Relaxed structures: Fm-3m Au(110) on Fd-3m Ca2Ta2O7(110)

6 cells of Au(110) on 1 of Ca2Ta2O7(110), with [1-1-1] along [1-10]; the film is strained by +3.4% and +3.4% in the plane and −3.4% along its normal. The learned potential PET-MAD placed the film on the substrate, for up to three pairs of terminations. DFT then relaxed up to 6 Å on each side of the interface, with the rest of the substrate held and the rest of the film rigid, and the same atoms of each slab alone.

The interface (Au48Ca20O70Ta20), relaxed in r2SCAN+rVV10:
158
Lattice="7.3624 0 0 0 10.412 0 0 0 44.8" pbc="T T F"
O 1.496 2.85 7.107
O 5.858 2.854 7.109
Ta 7.36 3.796 7.605
Ca 3.674 3.957 7.615
O 1.374 5.404 7.864
O 5.997 5.409 7.863
O 3.683 6.171 9.023
Ca 1.878 1.303 9.228
Ca 5.479 1.301 9.23
O 0.001 7.269 9.332
O 3.678 2.781 9.373
O 7.361 3.283 9.406
Ta 1.757 6.418 9.418
Ta 5.605 6.418 9.419
O 3.68 10.106 9.363
O 7.361 0.306 9.558
O 2.258 7.916 10.574
O 5.108 7.92 10.575
O 1.47 5.216 10.803
O 5.891 5.217 10.804
Ta 3.681 9.238 10.981
Ca 0 9.182 11.113
Ta 0 3.818 11.279
Ca 3.681 3.782 11.336
O 2.255 0.044 11.641
O 5.104 0.046 11.643
O 1.455 2.666 11.625
O 5.905 2.667 11.624
O 0 0.595 13.037
Ta 1.841 1.302 13.037
Ta 5.522 1.302 13.037
O 3.681 2.008 13.037
O 0 4.611 13.037
O 3.681 5.206 13.037
Ca 1.841 6.508 13.037
Ca 5.522 6.508 13.037
O 0 7.809 13.037
O 3.681 8.404 13.037
O 2.261 0 14.457
O 5.101 0 14.457
O 1.42 2.603 14.457
O 5.943 2.603 14.457
Ta 0 3.905 14.877
Ca 3.681 3.905 14.877
Ca 0 9.111 14.877
Ta 3.681 9.111 14.877
O 1.42 5.206 15.298
O 5.943 5.206 15.298
O 2.261 7.809 15.298
O 5.101 7.809 15.298
O 0 0 16.718
Ca 1.841 1.302 16.718
Ca 5.522 1.302 16.718
O 3.681 2.603 16.718
O 0 3.198 16.718
O 3.681 5.801 16.718
Ta 1.841 6.508 16.718
Ta 5.522 6.508 16.718
O 0 7.214 16.718
O 3.681 9.817 16.718
O 1.42 5.206 18.138
O 5.943 5.206 18.138
O 2.261 7.809 18.138
O 5.101 7.809 18.138
Ta 0 3.905 18.559
Ca 3.681 3.905 18.559
Ca 0 9.111 18.559
Ta 3.681 9.111 18.559
O 2.261 0 18.979
O 5.101 0 18.979
O 1.42 2.603 18.979
O 5.943 2.603 18.979
O 0 0.629 20.383
Ta 1.853 1.251 20.378
Ta 5.511 1.254 20.375
O 3.682 2.031 20.377
O 7.357 4.669 20.397
O 3.683 5.264 20.363
Ca 1.892 6.649 20.36
Ca 5.472 6.647 20.366
O 0 7.865 20.438
O 3.685 8.467 20.41
O 2.261 0.043 21.809
O 5.109 0.038 21.805
O 1.437 2.654 21.784
O 5.924 2.652 21.788
Ca 3.685 3.809 22.039
Ta 7.36 3.824 22.134
Ca 7.353 9.182 22.365
Ta 3.694 9.241 22.497
O 1.486 5.248 22.594
O 5.874 5.235 22.624
O 2.246 7.924 22.819
O 5.118 7.917 22.844
O 7.35 0.304 23.903
O 3.673 2.831 24.013
O 0.021 3.347 24.02
Ta 1.755 6.428 23.98
Ta 5.603 6.403 24.022
Ca 1.876 1.33 24.118
O 3.679 10.107 24.102
Ca 5.469 1.333 24.173
O 0.001 7.248 24.151
O 3.677 6.213 24.415
O 1.419 5.263 25.454
O 5.973 5.262 25.489
Ca 3.582 4.088 25.732
Ta 0.026 3.738 25.884
O 5.898 2.65 26.214
O 1.528 2.653 26.205
Au 2.433 1.569 27.985
Au 7.24 0.014 28.099
Au 2.669 6.921 28.099
Au 4.964 8.594 28.055
Au 5.149 3.285 28.218
Au 0.314 5.259 28.197
Au 2.734 4.292 29.181
Au 5.085 6.022 29.205
Au 2.387 9.495 29.213
Au 4.781 0.716 29.267
Au 0.052 7.844 29.28
Au 0.218 2.666 29.384
Au 7.323 0.087 30.815
Au 2.512 1.758 30.778
Au 2.369 6.981 30.827
Au 4.841 8.653 30.818
Au 4.924 3.495 30.859
Au 7.304 5.291 30.878
Au 4.89 0.899 32.135
Au 2.405 4.386 32.103
Au 4.827 6.122 32.128
Au 7.303 7.91 32.135
Au 2.412 9.6 32.12
Au 0.011 2.659 32.159
Au 7.343 0.054 33.59
Au 2.434 1.789 33.59
Au 4.889 3.525 33.59
Au 7.343 5.26 33.59
Au 2.434 6.995 33.59
Au 4.889 8.731 33.59
Au 4.888 0.92 34.919
Au 7.343 2.655 34.919
Au 2.434 4.39 34.919
Au 4.888 6.126 34.919
Au 7.343 7.861 34.919
Au 2.434 9.596 34.919
Au 7.341 0.045 36.529
Au 2.433 1.781 36.529
Au 4.887 3.516 36.529
Au 7.341 5.251 36.529
Au 2.433 6.987 36.529
Au 4.887 8.722 36.529
Au 4.888 0.913 37.645
Au 7.342 2.648 37.645
Au 2.433 4.383 37.645
Au 4.888 6.119 37.645
Au 7.342 7.854 37.645
Au 2.433 9.589 37.645

The strained slab of Fm-3m Au(110) alone (Au48), relaxed in r2SCAN+rVV10:
48
Lattice="7.3624 0 0 0 10.412 0 0 0 23.04" pbc="T T F"
Au 7.345 0.011 6.774
Au 2.437 1.746 6.774
Au 4.891 3.482 6.774
Au 7.345 5.217 6.774
Au 2.437 6.952 6.774
Au 4.891 8.688 6.774
Au 4.891 0.879 7.892
Au 7.345 2.614 7.892
Au 2.437 4.349 7.892
Au 4.891 6.085 7.892
Au 7.345 7.82 7.892
Au 2.437 9.555 7.892
Au 7.345 0.012 9.491
Au 2.437 1.748 9.491
Au 4.891 3.483 9.491
Au 7.345 5.218 9.491
Au 2.437 6.954 9.491
Au 4.891 8.689 9.491
Au 4.891 0.881 10.778
Au 7.345 2.616 10.778
Au 2.437 4.351 10.778
Au 4.891 6.087 10.778
Au 7.345 7.822 10.778
Au 2.437 9.557 10.778
Au 7.344 0.013 12.245
Au 2.436 1.749 12.245
Au 4.89 3.484 12.245
Au 7.344 5.219 12.245
Au 2.436 6.955 12.245
Au 4.89 8.69 12.245
Au 4.889 0.879 13.574
Au 7.344 2.615 13.574
Au 2.435 4.35 13.574
Au 4.889 6.085 13.574
Au 7.344 7.821 13.574
Au 2.435 9.556 13.574
Au 7.342 0.005 15.183
Au 2.434 1.74 15.183
Au 4.888 3.476 15.183
Au 7.342 5.211 15.183
Au 2.434 6.946 15.183
Au 4.888 8.682 15.183
Au 4.888 0.872 16.3
Au 7.343 2.607 16.3
Au 2.434 4.343 16.3
Au 4.888 6.078 16.3
Au 7.343 7.813 16.3
Au 2.434 9.549 16.3
